Relaxed structures: P4/nmm CuMnAs(001) on Fm-3m MgO(100)

5 cells of CuMnAs(001) on 8 of MgO(100), with [2-10] along [001]; the film is strained by −0.9% and −0.9% in the plane and +1.0% along its normal. The learned potential PET-MAD placed the film on the substrate, for up to three pairs of terminations. DFT then relaxed up to 6 Å on each side of the interface, with the rest of the substrate held and the rest of the film rigid, and the same atoms of each slab alone.

The interface (20 As, 20 Cu, 72 Mg, 20 Mn and 72 O atoms), relaxed in r2SCAN+rVV10:
204
Lattice="5.9181 5.9181 0 -5.9181 5.9181 0 0 0 44.8" pbc="T T F"
O 1.477 1.479 7.157
Mg -0.003 2.959 7.173
Mg 2.956 2.959 7.173
O -1.482 4.438 7.157
O 1.477 4.438 7.157
O 4.436 4.438 7.157
Mg -2.962 5.918 7.173
Mg -0.003 5.918 7.173
Mg 2.956 5.918 7.173
Mg 5.915 5.918 7.173
O -1.482 7.397 7.157
O 1.477 7.398 7.157
O 4.436 7.397 7.157
Mg -0.003 8.877 7.173
Mg 2.956 8.877 7.173
O 1.477 10.357 7.157
Mg 1.477 1.479 9.261
O -0.003 2.958 9.28
O 2.956 2.959 9.28
Mg -1.482 4.439 9.261
Mg 1.477 4.439 9.261
Mg 4.436 4.439 9.261
O -2.962 5.918 9.28
O -0.003 5.918 9.28
O 2.956 5.918 9.28
O 5.915 5.918 9.28
Mg -1.482 7.397 9.261
Mg 1.477 7.397 9.261
Mg 4.436 7.397 9.261
O -0.003 8.877 9.28
O 2.956 8.877 9.28
Mg 1.477 10.357 9.261
O 1.478 1.479 11.373
Mg -0.002 2.959 11.355
Mg 2.957 2.959 11.355
O -1.481 4.438 11.373
O 1.478 4.438 11.373
O 4.437 4.438 11.373
Mg -2.961 5.918 11.355
Mg -0.002 5.918 11.355
Mg 2.957 5.918 11.355
Mg 5.916 5.918 11.355
O -1.481 7.397 11.373
O 1.478 7.397 11.373
O 4.437 7.397 11.373
Mg -0.002 8.877 11.355
Mg 2.957 8.877 11.355
O 1.478 10.356 11.373
O 0 0 13.456
Mg -1.48 1.48 13.456
Mg 1.48 1.48 13.456
O -2.959 2.959 13.456
O 0 2.959 13.456
O 2.959 2.959 13.456
Mg -4.439 4.439 13.456
Mg -1.48 4.439 13.456
Mg 1.479 4.439 13.456
Mg 4.439 4.439 13.456
O -2.959 5.918 13.456
O 0 5.918 13.456
O 2.959 5.918 13.456
Mg -1.48 7.398 13.456
Mg 1.479 7.398 13.456
O 0 8.877 13.456
Mg 0 0 15.548
O -1.48 1.48 15.548
O 1.48 1.48 15.548
Mg -2.959 2.959 15.548
Mg 0 2.959 15.548
Mg 2.959 2.959 15.548
O -4.439 4.439 15.548
O -1.48 4.439 15.548
O 1.479 4.439 15.548
O 4.439 4.439 15.548
Mg -2.959 5.918 15.548
Mg 0 5.918 15.548
Mg 2.959 5.918 15.548
O -1.48 7.398 15.548
O 1.479 7.398 15.548
Mg 0 8.877 15.548
O 0 0 17.64
Mg -1.48 1.48 17.64
Mg 1.48 1.48 17.64
O -2.959 2.959 17.64
O 0 2.959 17.64
O 2.959 2.959 17.64
Mg -4.439 4.439 17.64
Mg -1.48 4.439 17.64
Mg 1.479 4.439 17.64
Mg 4.439 4.439 17.64
O -2.959 5.918 17.64
O 0 5.918 17.64
O 2.959 5.918 17.64
Mg -1.48 7.398 17.64
Mg 1.479 7.398 17.64
O 0 8.877 17.64
O -1.48 1.481 19.749
O 1.48 1.48 19.743
O -4.437 4.44 19.749
O 1.479 4.438 19.749
O -1.478 7.397 19.749
O 1.48 7.398 19.743
Mg 0.002 0.003 19.751
Mg -2.96 2.959 19.753
Mg 0 2.958 19.753
Mg 2.958 2.957 19.751
O -1.479 4.439 19.757
O 4.439 4.439 19.752
Mg -2.959 5.919 19.753
Mg 0.001 5.918 19.753
Mg 2.957 5.92 19.751
Mg 0.003 8.875 19.751
Mg 4.439 4.439 21.848
O 0.013 0.014 21.855
Mg -1.482 1.482 21.866
Mg 1.48 1.48 21.851
O 0.008 2.948 21.866
Mg -4.435 4.442 21.866
Mg -1.478 4.439 21.869
Mg 1.478 4.436 21.868
O -2.965 5.93 21.866
O 0.012 5.925 21.866
O 2.946 5.93 21.857
Mg -1.476 7.395 21.867
Mg 1.48 7.398 21.851
O -2.97 8.864 21.857
O 0.014 8.866 21.856
O 2.949 8.87 21.866
O -1.477 4.439 23.942
O -1.476 10.356 23.887
Mg -2.964 2.987 23.999
Mg -0.028 2.953 24
Mg 2.971 2.987 23.977
O 1.486 4.432 23.961
O -4.44 4.45 23.957
Mg -2.931 5.925 24
Mg 0.007 5.89 24.002
Mg 2.987 5.909 23.976
O -1.47 7.4 23.96
O 4.43 7.392 23.958
Mg -0.025 8.889 23.974
Mg -0.01 11.81 23.973
O 1.476 1.482 24.119
O 1.477 7.4 24.119
Cu 1.472 1.484 26.323
Cu 1.442 7.431 26.324
Cu -2.036 2.674 26.715
Cu 0.237 3.958 26.709
Cu -3.334 4.935 26.693
Cu 2.626 4.993 26.709
Cu -1.059 6.247 26.688
Cu 4.915 6.207 26.704
Cu -2.077 8.637 26.725
Cu 0.196 9.837 26.719
As 1.987 3.209 28.197
As -5.074 5.708 28.191
As 3.128 6.84 28.197
As -0.291 7.984 28.192
As -1.545 4.463 28.278
Mn -0.325 2.085 28.631
Mn 0.826 5.673 28.627
Mn -2.759 6.826 28.629
Mn 2.004 9.158 28.633
Mn 4.374 4.463 28.689
Mn 2.005 3.27 30.694
Mn -1.543 4.458 30.74
Mn -5.091 5.647 30.691
Mn 3.187 6.827 30.694
Mn -0.354 8.006 30.692
As -0.362 2.087 31.157
As 4.376 4.458 31.176
As 0.828 5.639 31.155
As -2.724 6.829 31.156
As 2.004 9.195 31.157
Cu 1.416 1.499 32.852
Cu -2.135 2.683 32.852
Cu 0.232 3.866 32.852
Cu -3.318 5.05 32.852
Cu 2.6 5.05 32.852
Cu -0.951 6.233 32.852
Cu 4.967 6.233 32.852
Cu 1.416 7.417 32.852
Cu -2.135 8.601 32.852
Cu 0.232 9.784 32.852
As 2.008 3.274 34.524
As -1.543 4.458 34.524
As -5.094 5.641 34.524
As 3.191 6.825 34.524
As -0.359 8.009 34.524
Mn -0.359 2.091 35.003
Mn 4.375 4.458 35.003
Mn 0.824 5.641 35.003
Mn -2.727 6.825 35.003
Mn 2.008 9.192 35.003
Mn 2.008 3.274 37.032
Mn -1.543 4.458 37.032
Mn -5.094 5.641 37.032
Mn 3.191 6.825 37.032
Mn -0.359 8.009 37.032
As -0.359 2.091 37.511
As 4.375 4.458 37.511
As 0.824 5.641 37.511
As -2.727 6.825 37.511
As 2.008 9.192 37.511

The strained slab of P4/nmm CuMnAs(001) alone (20 As, 20 Cu and 20 Mn atoms), relaxed in r2SCAN+rVV10:
60
Lattice="5.9181 5.9181 0 -5.9181 5.9181 0 0 0 24" pbc="T T F"
Cu 1.414 1.498 6.622
Cu -2.137 2.682 6.622
Cu 0.231 3.865 6.622
Cu -3.32 5.049 6.622
Cu 2.598 5.049 6.622
Cu -0.953 6.232 6.622
Cu 4.965 6.232 6.622
Cu 1.414 7.416 6.622
Cu -2.136 8.6 6.622
Cu 0.231 9.783 6.622
As 2.006 3.273 8.184
As -1.545 4.457 8.184
As -5.096 5.641 8.184
As 3.19 6.824 8.184
As -0.361 8.008 8.184
Mn -0.361 2.09 8.604
Mn 4.373 4.457 8.604
Mn 0.822 5.641 8.604
Mn -2.728 6.824 8.604
Mn 2.006 9.192 8.604
Mn 2.006 3.273 10.671
Mn -1.545 4.457 10.671
Mn -5.096 5.641 10.671
Mn 3.189 6.824 10.671
Mn -0.361 8.008 10.671
As -0.361 2.09 11.136
As 4.373 4.457 11.136
As 0.822 5.641 11.136
As -2.729 6.824 11.136
As 2.006 9.191 11.136
Cu 1.414 1.498 12.836
Cu -2.137 2.682 12.836
Cu 0.23 3.865 12.836
Cu -3.32 5.049 12.836
Cu 2.598 5.049 12.836
Cu -0.953 6.232 12.836
Cu 4.965 6.232 12.836
Cu 1.414 7.416 12.836
Cu -2.137 8.6 12.836
Cu 0.23 9.783 12.836
As 2.006 3.273 14.507
As -1.545 4.457 14.507
As -5.096 5.641 14.507
As 3.19 6.824 14.507
As -0.361 8.008 14.507
Mn -0.361 2.09 14.986
Mn 4.373 4.457 14.986
Mn 0.822 5.641 14.986
Mn -2.729 6.824 14.986
Mn 2.006 9.191 14.986
Mn 2.006 3.273 17.016
Mn -1.545 4.457 17.016
Mn -5.096 5.641 17.016
Mn 3.19 6.824 17.016
Mn -0.361 8.008 17.016
As -0.361 2.09 17.495
As 4.373 4.457 17.495
As 0.822 5.641 17.495
As -2.729 6.824 17.495
As 2.006 9.191 17.495

The interface (20 As, 20 Cu, 72 Mg, 20 Mn and 72 O atoms), relaxed in r2SCAN+rVV10:
204
Lattice="5.9181 5.9181 0 -5.9181 5.9181 0 0 0 44.8" pbc="T T F"
O 1.477 1.479 7.012
Mg -0.003 2.959 7.028
Mg 2.956 2.959 7.028
O -1.482 4.438 7.012
O 1.477 4.438 7.012
O 4.436 4.438 7.012
Mg -2.962 5.918 7.028
Mg -0.003 5.918 7.028
Mg 2.956 5.918 7.028
Mg 5.915 5.918 7.028
O -1.482 7.397 7.012
O 1.477 7.398 7.012
O 4.436 7.397 7.012
Mg -0.003 8.877 7.028
Mg 2.956 8.877 7.028
O 1.477 10.357 7.012
Mg 1.477 1.479 9.117
O -0.003 2.958 9.135
O 2.956 2.959 9.135
Mg -1.482 4.439 9.117
Mg 1.477 4.439 9.117
Mg 4.436 4.439 9.117
O -2.962 5.918 9.135
O -0.003 5.918 9.135
O 2.956 5.918 9.135
O 5.915 5.918 9.135
Mg -1.482 7.397 9.117
Mg 1.477 7.397 9.117
Mg 4.436 7.397 9.117
O -0.003 8.877 9.135
O 2.956 8.877 9.135
Mg 1.477 10.357 9.117
O 1.478 1.479 11.229
Mg -0.002 2.959 11.211
Mg 2.957 2.959 11.211
O -1.481 4.438 11.229
O 1.478 4.438 11.229
O 4.437 4.438 11.229
Mg -2.961 5.918 11.211
Mg -0.002 5.918 11.211
Mg 2.957 5.918 11.211
Mg 5.916 5.918 11.211
O -1.481 7.397 11.229
O 1.478 7.397 11.229
O 4.437 7.397 11.229
Mg -0.002 8.877 11.211
Mg 2.957 8.877 11.211
O 1.478 10.356 11.229
O 0 0 13.311
Mg -1.48 1.48 13.311
Mg 1.48 1.48 13.311
O -2.959 2.959 13.311
O 0 2.959 13.311
O 2.959 2.959 13.311
Mg -4.439 4.439 13.311
Mg -1.48 4.439 13.311
Mg 1.479 4.439 13.311
Mg 4.439 4.439 13.311
O -2.959 5.918 13.311
O 0 5.918 13.311
O 2.959 5.918 13.311
Mg -1.48 7.398 13.311
Mg 1.479 7.398 13.311
O 0 8.877 13.311
Mg 0 0 15.403
O -1.48 1.48 15.403
O 1.48 1.48 15.403
Mg -2.959 2.959 15.403
Mg 0 2.959 15.403
Mg 2.959 2.959 15.403
O -4.439 4.439 15.403
O -1.48 4.439 15.403
O 1.479 4.439 15.403
O 4.439 4.439 15.403
Mg -2.959 5.918 15.403
Mg 0 5.918 15.403
Mg 2.959 5.918 15.403
O -1.48 7.398 15.403
O 1.479 7.398 15.403
Mg 0 8.877 15.403
O 0 0 17.496
Mg -1.48 1.48 17.496
Mg 1.48 1.48 17.496
O -2.959 2.959 17.496
O 0 2.959 17.496
O 2.959 2.959 17.496
Mg -4.439 4.439 17.496
Mg -1.48 4.439 17.496
Mg 1.479 4.439 17.496
Mg 4.439 4.439 17.496
O -2.959 5.918 17.496
O 0 5.918 17.496
O 2.959 5.918 17.496
Mg -1.48 7.398 17.496
Mg 1.479 7.398 17.496
O 0 8.877 17.496
O 1.479 1.479 19.601
Mg -2.957 2.957 19.597
Mg 0.001 2.959 19.598
Mg 2.956 2.957 19.594
O -1.479 4.438 19.587
O 1.487 4.44 19.597
O 4.439 4.438 19.585
Mg -5.915 5.919 19.594
Mg -2.96 5.917 19.596
Mg 0 5.918 19.597
Mg 2.958 5.92 19.595
O -1.481 7.404 19.596
O 1.48 7.397 19.601
O 4.441 7.39 19.597
Mg 0.002 8.873 19.594
O 1.473 10.354 19.596
Mg -1.48 10.355 21.635
Mg -1.472 1.473 21.71
Mg 1.479 1.478 21.701
O 0.01 2.956 21.677
O 2.979 2.985 21.723
Mg -1.478 4.437 21.679
Mg 1.485 4.444 21.711
O -2.968 5.919 21.674
O 0.004 5.926 21.676
O 2.987 5.895 21.725
Mg -1.486 7.4 21.707
Mg 1.482 7.395 21.702
O -0.027 8.896 21.72
O 2.958 8.867 21.675
Mg 1.476 10.349 21.707
O -0.021 11.807 21.722
O -1.479 4.438 23.734
O -1.458 1.478 23.794
Mg 2.908 2.916 23.846
Mg -2.939 2.96 23.774
Mg -0.002 2.976 23.779
O 1.478 4.457 23.797
Mg -2.958 5.897 23.771
Mg -0.018 5.916 23.776
Mg -5.866 5.951 23.846
O -4.439 7.394 23.771
O -1.499 7.393 23.788
O 1.482 7.397 23.771
Mg 0.04 8.823 23.839
O 1.482 10.334 23.785
Mg 2.923 5.967 23.854
O -1.475 10.345 24.238
Mn -1.471 10.305 26.276
As 2.052 3.126 26.843
As -4.974 5.593 26.843
As 3.211 6.769 26.846
As -0.24 7.875 26.841
As -1.474 4.352 26.868
Mn -0.309 1.969 27.261
Mn 0.917 5.51 27.259
Mn -2.62 6.748 27.271
Mn 2.055 9.119 27.272
Mn 2.091 3.167 29.345
Mn -5.024 5.536 29.345
Mn 3.266 6.71 29.347
Mn -0.284 7.907 29.345
Mn -1.469 4.349 29.367
As -1.467 10.268 29.768
As -0.291 1.971 29.855
As 0.911 5.526 29.854
As -2.643 6.73 29.859
As 2.07 9.092 29.86
Cu -2.058 2.57 31.517
Cu 0.312 3.758 31.516
Cu -3.247 4.941 31.517
Cu 2.702 4.929 31.512
Cu -0.875 6.128 31.516
Cu 5.03 6.098 31.512
Cu -4.427 7.309 31.517
Cu 1.491 7.307 31.517
Cu -2.046 8.52 31.513
Cu 0.28 9.689 31.513
As 2.083 3.166 33.193
As -1.468 4.35 33.193
As -5.018 5.533 33.193
As 3.267 6.717 33.193
As -0.284 7.901 33.193
Mn -0.284 1.982 33.672
Mn 0.9 5.533 33.672
Mn -2.651 6.717 33.672
Mn 2.083 9.084 33.672
Mn -1.468 10.268 33.672
Mn 2.083 3.166 35.702
Mn -1.468 4.35 35.702
Mn -5.018 5.533 35.702
Mn 3.267 6.717 35.702
Mn -0.284 7.901 35.702
As -0.284 1.982 36.181
As 0.9 5.533 36.181
As -2.651 6.717 36.181
As 2.083 9.084 36.181
As -1.468 10.268 36.181
Cu -2.059 2.574 37.852
Cu 0.308 3.758 37.852
Cu -3.243 4.941 37.852
Cu 2.675 4.941 37.852
Cu -0.876 6.125 37.852
Cu 5.042 6.125 37.852
Cu -4.427 7.309 37.852
Cu 1.491 7.309 37.852
Cu -2.059 8.492 37.852
Cu 0.308 9.676 37.852

The strained slab of P4/nmm CuMnAs(001) alone (20 As, 20 Cu and 20 Mn atoms), relaxed in r2SCAN+rVV10:
60
Lattice="5.9181 5.9181 0 -5.9181 5.9181 0 0 0 24" pbc="T T F"
As 2.081 3.166 6.477
As -1.469 4.35 6.477
As -5.02 5.534 6.477
As 3.265 6.717 6.477
As -0.286 7.901 6.477
Mn -0.286 1.983 6.909
Mn 0.898 5.534 6.909
Mn -2.653 6.717 6.909
Mn 2.082 9.084 6.909
Mn -1.469 10.268 6.909
Mn 2.083 3.164 8.982
Mn -1.468 4.348 8.982
Mn -5.019 5.532 8.982
Mn 3.266 6.715 8.982
Mn -0.285 7.899 8.982
As -0.285 1.98 9.5
As 0.899 5.531 9.5
As -2.652 6.715 9.5
As 2.083 9.082 9.5
As -1.468 10.266 9.5
Cu -2.06 2.571 11.161
Cu 0.308 3.755 11.161
Cu -3.243 4.939 11.161
Cu 2.675 4.939 11.161
Cu -0.876 6.122 11.161
Cu 5.042 6.122 11.161
Cu -4.427 7.306 11.161
Cu 1.491 7.306 11.161
Cu -2.06 8.49 11.161
Cu 0.307 9.673 11.162
As 2.083 3.163 12.836
As -1.468 4.346 12.836
As -5.018 5.53 12.836
As 3.267 6.713 12.836
As -0.284 7.897 12.836
Mn -0.284 1.979 13.315
Mn 0.9 5.53 13.315
Mn -2.651 6.713 13.315
Mn 2.083 9.081 13.315
Mn -1.468 10.264 13.315
Mn 2.083 3.163 15.344
Mn -1.468 4.346 15.344
Mn -5.018 5.53 15.344
Mn 3.267 6.713 15.344
Mn -0.284 7.897 15.344
As -0.284 1.979 15.823
As 0.9 5.53 15.823
As -2.651 6.713 15.823
As 2.083 9.081 15.823
As -1.468 10.264 15.823
Cu -2.059 2.571 17.495
Cu 0.308 3.754 17.495
Cu -3.243 4.938 17.495
Cu 2.675 4.938 17.495
Cu -0.876 6.122 17.495
Cu 5.042 6.122 17.495
Cu -4.427 7.305 17.495
Cu 1.491 7.305 17.495
Cu -2.059 8.489 17.495
Cu 0.308 9.673 17.495
